Relaxed structures from a DFT study of these cases:
- bulk polar (Pca21) Hf0.5Zr0.5O2; ordered alloy, stress-free
- bulk AlB2-type TiB2; stress-free
- a shorted capacitor of polar (Pca21) Hf0.5Zr0.5O2 (001) between Ti-ended TiB2(0001) electrodes; 8 cation planes thick, ordered alloy, AlB2-type TiB2 strained to fit the film, abrupt single-domain model

They can include metastable forms, forms that only their symmetry keeps from distorting, and reference structures, such as a clean host or a free molecule. Many lattices were held, and may come from another functional. Learned potentials proposed many of the starting structures, and made any amorphous part.

A periodic stack of film and electrode (60 B, 24 Hf, 96 O, 40 Ti and 24 Zr atoms), relaxed in r2SCAN+rVV10 with its third lattice vector free:
244
Lattice="5.2453 0 0 0.0046 15.1053 0 1.7014 5.6153 32.4397" pbc="T T T"
Hf 5.079 5.042 0.004
O 3.442 0.93 0.739
O 0.727 1.512 0.738
O 3.379 5.974 0.714
O 0.825 6.557 0.791
O 3.353 10.98 0.772
O 0.71 11.625 0.803
O 4.045 3.591 1.126
O 1.395 3.923 1.132
O 1.344 9.016 1.062
O 3.993 13.604 1.068
O 4.01 8.558 1.19
O 1.359 14.066 1.186
Hf 5.356 2.596 2.44
Zr 2.729 4.958 2.438
Hf 0.135 7.628 2.464
Zr 2.725 9.987 2.46
Hf 5.351 12.675 2.464
Zr 2.751 15.029 2.458
O 4.499 0.945 3.247
O 1.872 1.605 3.189
O 4.502 5.969 3.216
O 1.877 6.63 3.232
O 4.473 11.016 3.25
O 1.846 11.67 3.227
O 3.784 3.599 3.698
O 1.141 3.954 3.702
O 3.796 8.631 3.728
O 1.148 8.998 3.696
O 3.793 13.668 3.696
O 1.155 14.034 3.733
Zr 2.419 2.59 4.983
Hf 5.038 4.942 4.98
Zr 2.424 7.623 5
Hf 5.032 9.981 4.99
Zr 2.412 12.659 4.996
Hf 5.043 15.016 4.996
O 0.667 1.579 5.747
O 3.297 5.931 5.723
O 0.659 6.613 5.745
O 3.292 10.968 5.731
O 3.293 16.004 5.725
O 0.666 11.651 5.758
O 4.005 3.574 6.252
O 1.361 3.957 6.251
O 4.004 8.614 6.265
O 1.359 8.994 6.25
O 4.005 13.647 6.257
O 1.362 14.028 6.272
Hf 5.375 2.603 7.52
Zr 2.75 4.949 7.522
Hf 5.372 7.636 7.519
Zr 2.745 9.99 7.526
Hf 5.378 12.679 7.528
Zr 2.754 15.025 7.53
O 1.881 6.651 8.239
O 1.879 1.618 8.251
O 4.505 5.958 8.275
O 4.507 10.999 8.272
O 1.877 11.688 8.261
O 4.515 16.031 8.278
O 3.811 3.583 8.795
O 1.167 3.969 8.797
O 3.809 8.623 8.79
O 1.166 9 8.79
O 3.816 13.66 8.801
O 1.173 14.042 8.811
Hf 5.044 9.979 10.044
Zr 2.415 2.596 10.063
Hf 5.03 4.93 10.056
Zr 2.423 7.622 10.051
Zr 2.424 12.676 10.068
Hf 5.044 15.011 10.067
O 3.288 5.928 10.783
O 0.653 6.613 10.795
O 3.295 10.968 10.772
O 0.67 11.649 10.823
O 3.291 16 10.785
O 0.669 16.687 10.817
O 3.989 3.572 11.342
O 1.341 3.953 11.338
O 4.002 8.618 11.312
O 1.356 8.991 11.32
O 4.005 13.64 11.342
O 1.36 14.033 11.349
Hf 5.377 2.601 12.605
Zr 2.738 4.943 12.598
Hf 5.378 7.639 12.565
Zr 2.756 9.992 12.566
Hf 5.406 12.685 12.595
Zr 2.78 15.036 12.606
O 1.864 6.673 13.287
O 1.895 11.691 13.336
O 4.537 15.991 13.33
O 4.461 5.996 13.388
O 4.506 11.005 13.359
O 1.869 16.716 13.382
O 3.843 8.603 13.838
O 3.835 3.538 13.878
O 1.175 4.03 13.88
O 1.204 9.028 13.86
O 3.883 13.621 13.893
O 1.247 14.069 13.9
Hf 4.896 4.928 15.132
Zr 2.355 7.65 15.116
Hf 4.999 9.922 15.095
Hf 5.024 14.95 15.149
Zr 2.304 2.685 15.168
Zr 2.4 12.698 15.16
O 0.976 6.305 15.945
O 3.745 16.425 15.892
O 1.111 11.231 15.978
O 3.749 11.356 16.071
O 3.628 6.302 16.178
O 1.029 16.327 16.159
O 3.719 8.829 16.328
O 0.92 3.777 16.394
O 3.617 3.859 16.415
O 1.038 8.755 16.402
O 1.079 13.754 16.426
O 3.74 13.887 16.423
Hf 4.955 7.438 17.429
Hf 5.077 12.315 17.379
Zr 2.483 15.416 17.427
Hf 4.898 17.585 17.421
Zr 2.223 5.18 17.475
Zr 2.397 9.994 17.588
O 5.546 5.701 18.512
O 4.236 10.489 18.575
O 1.484 11.711 18.631
O 4.211 15.985 18.653
O 4.279 13.21 18.945
O 1.631 14.526 18.962
Ti 6.049 4.138 19.997
Ti 3.562 5.605 20
Ti 6.123 7.094 20.025
Ti 3.474 8.667 20.003
Ti 5.987 10.181 20.013
Ti 3.416 17.618 19.98
Ti 3.405 11.681 20.091
Ti 5.984 16.108 20.055
Ti 6.055 13.159 20.16
Ti 3.431 14.639 20.151
B 2.565 4.086 21.541
B 4.312 4.082 21.547
B 1.711 5.6 21.558
B 5.205 5.6 21.596
B 2.589 7.116 21.552
B 4.335 7.119 21.562
B 1.699 8.634 21.561
B 5.196 8.627 21.573
B 2.558 10.131 21.601
B 4.302 10.135 21.63
B 5.169 11.634 21.634
B 2.542 16.175 21.606
B 4.296 16.177 21.646
B 1.674 17.682 21.553
B 5.174 17.681 21.57
B 1.677 11.636 21.657
B 4.299 13.148 21.717
B 2.554 13.151 21.68
B 1.679 14.665 21.709
B 5.177 14.663 21.665
Ti 6.063 4.091 23.183
Ti 3.444 5.601 23.18
Ti 6.071 7.111 23.185
Ti 3.44 8.615 23.198
Ti 6.061 10.117 23.218
Ti 3.428 11.627 23.242
Ti 6.055 16.19 23.228
Ti 3.429 17.695 23.197
Ti 6.05 13.145 23.255
Ti 3.43 14.673 23.252
B 1.688 5.6 24.808
B 5.186 5.599 24.811
B 2.566 7.104 24.813
B 4.313 7.105 24.81
B 1.69 8.613 24.82
B 5.188 8.612 24.818
B 2.564 10.122 24.831
B 4.311 10.122 24.835
B 1.687 11.635 24.849
B 5.185 11.635 24.846
B 5.183 14.664 24.845
B 2.559 16.179 24.827
B 4.306 16.18 24.833
B 1.686 17.692 24.818
B 5.183 17.691 24.815
B 2.565 19.2 24.807
B 4.312 19.199 24.807
B 2.561 13.149 24.854
B 4.309 13.149 24.855
B 1.684 14.665 24.851
Ti 3.437 5.601 26.44
Ti 6.062 7.095 26.436
Ti 3.438 8.607 26.432
Ti 6.061 10.13 26.44
Ti 6.056 16.175 26.432
Ti 3.433 17.697 26.426
Ti 6.059 19.208 26.432
Ti 3.44 11.645 26.458
Ti 6.06 13.15 26.464
Ti 3.433 14.656 26.453
B 1.692 8.61 28.043
B 5.191 8.611 27.989
B 2.569 10.128 27.996
B 4.316 10.133 28.049
B 5.184 14.661 28.03
B 2.554 16.172 27.991
B 4.301 16.173 28.034
B 1.676 17.693 28.029
B 5.176 17.692 27.987
B 2.56 19.197 28.018
B 1.686 5.598 28.069
B 5.184 5.594 28.08
B 2.564 7.099 28.074
B 4.312 7.099 28.062
B 1.692 11.647 28.077
B 5.19 11.643 28.088
B 2.566 13.155 28.096
B 4.312 13.152 28.089
B 1.687 14.66 28.077
B 4.308 19.202 28.067
Ti 3.492 8.655 29.55
Ti 3.418 17.668 29.55
Ti 3.38 5.572 29.646
Ti 6.016 7.138 29.611
Ti 6.114 10.077 29.554
Ti 3.391 11.608 29.626
Ti 3.474 14.712 29.625
Ti 6.043 16.196 29.554
Ti 6.093 19.157 29.623
Ti 6.016 13.175 29.659
O 2.562 16.187 30.808
O 5.191 17.663 30.79
O 5.257 8.744 30.85
O 2.635 9.975 30.873
O 5.262 14.712 31.006
O 2.59 19.155 31.003
Zr 4.206 13.212 32.339
Hf 6.819 20.621 32.349
Zr 4.13 8.081 32.421
Hf 6.72 15.61 32.431
Zr 4.083 18.235 32.407
